Relaxed structures: Zn0.5Cd0.5S/In0.375Al0.625P on GaAs(110)

Each layer is strained to the substrate's lattice, and an alloy is one quasirandom cell.

A superlattice of the two layers (Al20Cd16In12P32S32Zn16), relaxed in r2SCAN:
128
Lattice="7.9917 0 0 0 11.302 0 0 0 31.5863" pbc="T T T"
Zn 0.002 0.018 0.849
Zn 3.977 5.67 0.829
Cd 3.972 0.003 0.885
S 5.997 4.25 0.86
Zn 0.028 5.661 0.919
S 6.1 9.861 0.888
S 1.883 9.788 0.961
S 2.003 4.301 1.052
S 0.009 1.461 2.728
Zn 6.036 2.806 2.758
S 3.887 6.957 2.79
Zn 1.963 8.291 2.822
S 3.995 1.606 2.864
Zn 1.962 2.815 2.881
Cd 6.042 8.27 2.875
S 0.124 6.832 2.968
S 6.117 4.126 4.684
S 1.997 9.675 4.7
Cd 3.949 5.446 4.819
Cd 0.047 11.298 4.798
Cd 3.946 11.292 4.813
S 1.869 3.999 4.904
Zn 0.039 5.451 4.859
S 5.993 9.823 4.854
S 0 6.697 6.847
Cd 1.957 8.318 6.849
S 3.884 1.453 6.867
Zn 1.968 2.767 6.909
Cd 6.041 2.786 6.853
S 3.999 6.825 6.94
Cd 6.04 8.314 6.877
S 0.128 1.326 6.952
S 2.002 4.146 8.817
Zn 0.038 5.473 8.849
Zn 3.962 5.486 8.84
S 6.115 9.926 8.826
S 5.992 4.264 8.925
S 1.867 9.788 8.925
Zn 0.034 11.265 8.851
Cd 3.953 11.251 8.907
S 0.003 1.479 10.639
Zn 1.967 2.795 10.743
S 3.879 6.948 10.656
Zn 1.964 8.295 10.743
S 3.999 1.593 10.845
Zn 6.03 2.806 10.754
S 0.135 6.809 10.781
Cd 6.046 8.269 10.756
S 1.999 9.668 12.623
S 6.113 4.112 12.683
Zn 0.043 5.45 12.716
Cd 3.954 5.448 12.705
S 5.995 9.818 12.74
Cd 0.049 11.268 12.666
S 1.884 3.985 12.762
Cd 3.947 11.262 12.785
S 7.991 6.861 14.599
S 0.108 1.354 14.795
Zn 1.968 2.781 14.803
S 4.008 6.923 14.755
Cd 6.004 2.822 14.881
Cd 1.985 8.471 14.875
Cd 6.021 8.461 14.869
S 3.878 1.33 14.95
P 1.995 4.185 16.65
In 0.005 5.673 16.841
Al 3.987 0.044 16.873
In 7.982 0.004 16.942
In 3.983 5.667 16.932
P 2.104 9.94 16.918
P 5.871 9.947 16.871
P 5.992 4.181 16.979
P 7.987 7.375 18.721
P 4.092 1.385 18.831
In 2.033 2.867 18.785
Al 5.958 8.633 18.822
Al 5.954 2.864 18.918
P 3.996 7.262 18.907
Al 2.026 8.634 18.876
P 7.895 1.512 18.96
P 2.094 4.467 20.732
In 7.939 5.808 20.737
Al 4.025 0.027 20.782
Al 7.958 0.042 20.802
P 5.87 4.292 20.83
Al 4.02 5.806 20.787
P 1.994 10.031 20.817
P 5.995 9.973 20.789
P 4.094 1.379 22.735
P 7.889 1.487 22.657
In 2.027 2.864 22.683
Al 5.959 2.864 22.746
P 4.005 7.254 22.658
P 7.983 7.359 22.736
Al 2.026 8.617 22.746
Al 5.967 8.606 22.73
Al 4.025 0.03 24.697
In 7.964 0.034 24.738
P 5.99 4.156 24.742
P 1.995 4.325 24.719
In 4.032 5.785 24.74
In 7.949 5.785 24.723
P 2.107 9.927 24.739
P 5.882 9.879 24.724
P 4.101 1.355 26.661
In 2.04 2.848 26.744
Al 5.962 2.847 26.73
P 7.988 7.38 26.69
Al 2.034 8.628 26.743
Al 5.966 8.617 26.728
P 7.897 1.474 26.826
P 4.01 7.258 26.816
Al 4.035 0.028 28.632
P 5.889 4.297 28.637
Al 7.96 0.04 28.697
P 2.098 4.481 28.671
Al 4.034 5.818 28.7
In 7.946 5.81 28.666
P 1.999 10.013 28.707
P 6.001 9.955 28.693
P 4.106 1.485 30.473
P 7.886 1.442 30.593
In 1.994 2.838 30.56
Al 5.995 2.884 30.55
P 4.008 7.197 30.629
Al 1.99 8.519 30.6
Al 6.009 8.523 30.604
P 7.988 7.222 30.755
